Relaxed crystal structures

Ta5Mo4Mn (P4/mmm), relaxed in r2SCAN:
{"group": "P4/mmm", "cell": {"a": 3.184, "c": 15.96}, "sites": [["Ta", "1a", 0, 0, 0], ["Ta", "2g", 0, 0, 0.2037], ["Ta", "2g", 0, 0, 0.4061], ["Mo", "2h", 0.5, 0.5, 0.1016], ["Mo", "2h", 0.5, 0.5, 0.3047], ["Mn", "1d", 0.5, 0.5, 0.5]]}

Ta5Mo4Mn (C2/m), relaxed in r2SCAN:
{"group": "C2/m", "cell": {"a": 13.572, "b": 4.517, "c": 5.56, "beta": 105.79}, "sites": [["Mn", "2a", 0, 0, 0], ["Mo", "4i", 0.1981, 0, 0.8002], ["Mo", "4i", 0.4019, 0, 0.6082], ["Ta", "2c", 0, 0, 0.5], ["Ta", "4i", 0.2011, 0, 0.3017], ["Ta", "4i", 0.3995, 0, 0.1029]]}
